Relaxed structures: Fm-3m YH2(111) on P42/nmc HfO2(101)

2 cells of YH2(111) on 1 of HfO2(101), with [10-1] along [010]; the film is strained by −1.5% and −2.9% in the plane and +0.9% along its normal. The learned potential PET-MAD placed the film on the substrate, for up to three pairs of terminations. DFT then relaxed up to 6 Å on each side of the interface, with the rest of the substrate held and the rest of the film rigid, and the same atoms of each slab alone.

The interface (16 H, 14 Hf, 28 O and 8 Y atoms), relaxed in r2SCAN+rVV10:
66
Lattice="3.5642 0 0 0 6.265 0 0 0 44.8" pbc="T T F"
O 1.766 5.683 6.652
O 0 2.238 6.856
Hf 1.776 1.302 7.487
Hf 0.012 4.524 7.583
O 1.786 3.644 8.168
O 3.558 0.114 8.412
O 1.778 1.509 9.554
O 0.002 4.261 9.817
Hf 1.781 3.38 10.412
Hf 0.001 0.277 10.457
O 1.782 5.679 11.04
O 0 2.149 11.307
O 1.782 3.565 12.497
O 0 0.022 12.781
Hf 0 2.3 13.372
Hf 1.782 5.433 13.372
O 1.782 1.446 13.962
O 0 4.168 14.247
O 1.782 5.593 15.428
O 0 2.05 15.712
Hf 1.782 1.196 16.303
Hf 0 4.328 16.303
O 1.782 3.474 16.894
O 0 6.196 17.178
O 1.782 1.356 18.359
O 0 4.077 18.643
Hf 0 0.091 19.234
Hf 1.782 3.223 19.234
O 1.782 5.502 19.825
O 0 1.959 20.109
O 1.782 3.383 21.296
O 0 6.108 21.582
Hf 3.564 2.125 22.177
Hf 1.782 5.25 22.17
O 1.782 1.266 22.779
O 0 3.995 23.048
O 1.782 5.406 24.231
O 3.564 1.886 24.489
Hf 1.781 1.022 25.097
Hf 3.564 4.178 25.109
O 1.782 3.278 25.73
O 0 6.068 25.941
H 1.782 1.092 27.189
H 3.564 4.077 27.34
Y 1.782 3.093 28.139
Y 3.564 6.244 28.162
H 0 2.045 28.847
H 1.782 5.172 28.835
H 1.782 3.088 30.375
H 0 6.209 30.396
Y 0 2.023 31.124
Y 1.782 5.164 31.133
H 1.782 0.98 31.93
H 0 4.105 31.919
H 0 2.025 33.368
H 1.782 5.158 33.368
Y 1.781 0.972 34.141
Y 3.563 4.105 34.141
H 1.782 3.051 34.944
H 0 6.183 34.944
H 1.788 0.966 36.421
H 0.006 4.098 36.421
Y 1.79 3.045 37.135
Y 0.008 6.178 37.135
H 0.008 1.993 38.093
H 1.79 5.125 38.093

The strained slab of Fm-3m YH2(111) alone (16 H and 8 Y atoms), relaxed in r2SCAN+rVV10:
24
Lattice="3.5642 0 0 0 6.265 0 0 0 24" pbc="T T F"
H 1.784 1.067 6.579
H 0.002 4.199 6.579
Y 0.001 0.017 7.556
Y 1.783 3.149 7.556
H 0.001 2.092 8.22
H 1.783 5.225 8.22
H 3.563 0.002 9.715
H 1.78 3.134 9.715
Y 3.562 2.079 10.494
Y 1.78 5.211 10.494
H 1.78 1.027 11.285
H 3.562 4.159 11.285
H 3.558 2.075 12.732
H 1.776 5.207 12.732
Y 1.775 1.022 13.505
Y 3.558 4.154 13.505
H 1.776 3.1 14.308
H 3.559 6.232 14.308
H 1.782 1.015 15.785
H 3.564 4.147 15.785
Y 1.784 3.095 16.499
Y 0.002 6.227 16.499
H 0.002 2.042 17.457
H 1.784 5.174 17.457
